Relaxed surfaces of Cu31O16 (R-3m)

Miller indices refer to the conventional cell with roughly a = 11.9 Å, c = 14.6 Å. A slab's termination, or an adsorbate's site, needn't be the most stable one. Unless it was free, the lattice is the bulk crystal's, which may come from another functional.

A (0001) slab (62 Cu and 32 O atoms), relaxed in r2SCAN with the first 47 atoms held:
94
Lattice="11.941 0 0 -5.9705 10.3412 0 0 0 22.8526" pbc="T T F"
O 0 0 5.108
Cu 1.481 0.855 5.674
Cu 10.46 0.855 5.674
Cu 5.97 8.631 5.674
O 3.028 1.748 5.814
O 8.913 1.748 5.814
O 5.97 6.845 5.814
O 0 6.894 6.273
Cu 5.97 3.447 6.537
Cu 4.462 0.981 6.607
Cu 7.479 0.981 6.607
Cu 3.081 3.374 6.607
Cu 8.86 3.374 6.607
Cu 4.589 5.986 6.607
Cu 7.352 5.986 6.607
Cu -1.48 6.04 6.839
Cu 1.48 6.04 6.839
Cu 0 8.603 6.839
Cu 0 2.276 6.952
Cu -4 9.203 6.952
Cu 4 9.203 6.952
O 5.97 0.079 7.179
O 3.053 5.131 7.179
O 8.888 5.131 7.179
O 0 3.447 8.43
O 5.97 3.447 8.419
O -2.985 8.618 8.43
O 2.985 8.618 8.43
Cu 3.013 0 9.036
Cu 5.97 0 9.036
Cu 8.928 0 9.036
Cu -1.507 2.61 9.036
Cu 1.507 2.61 9.036
Cu 4.478 2.585 9.032
Cu 7.463 2.585 9.032
Cu -2.985 5.171 9.036
Cu 0 5.17 9.04
Cu 2.985 5.171 9.036
Cu 5.97 5.171 9.032
Cu -4.464 7.732 9.036
Cu 4.464 7.732 9.036
Cu -1.493 7.756 9.04
Cu 1.493 7.756 9.04
O 2.985 1.724 9.641
O 8.956 1.724 9.641
O 5.97 6.894 9.641
O 0 6.894 9.652
O 0 0 10.348
O 5.97 0.046 10.876
O 3.025 5.148 10.876
O 8.916 5.148 10.876
Cu 0 1.606 11.195
Cu -4.58 9.538 11.195
Cu 4.58 9.538 11.195
Cu -1.507 4.225 11.378
Cu 1.507 4.225 11.378
Cu -3.065 6.923 11.378
Cu 3.065 6.923 11.378
Cu -1.558 9.533 11.378
Cu 1.558 9.533 11.378
Cu 2.998 1.731 11.496
Cu 8.943 1.731 11.496
Cu 0 6.894 11.485
Cu 5.97 6.88 11.496
Cu 5.97 1.782 11.554
Cu 4.529 4.279 11.554
Cu 7.412 4.279 11.554
O 0 3.304 11.906
O -3.109 8.689 11.906
O 3.109 8.689 11.906
O 5.97 3.447 12.277
O 3.007 1.736 13.346
O 8.934 1.736 13.346
O 0 6.894 13.337
O 5.97 6.869 13.346
Cu 1.45 0.837 13.701
Cu 10.491 0.837 13.701
Cu 0 3.978 13.681
Cu -2.525 8.352 13.681
Cu 2.525 8.352 13.681
Cu 5.97 8.667 13.701
Cu 4.477 0.684 13.791
Cu 7.464 0.684 13.791
Cu 2.831 3.535 13.791
Cu 9.11 3.535 13.791
Cu 4.324 6.122 13.791
Cu 7.617 6.122 13.791
Cu -1.509 6.023 13.922
Cu 1.509 6.023 13.922
Cu 0 8.637 13.922
O 0 0 14.336
O -2.961 5.185 14.534
O 2.961 5.185 14.534
O 0 10.313 14.534
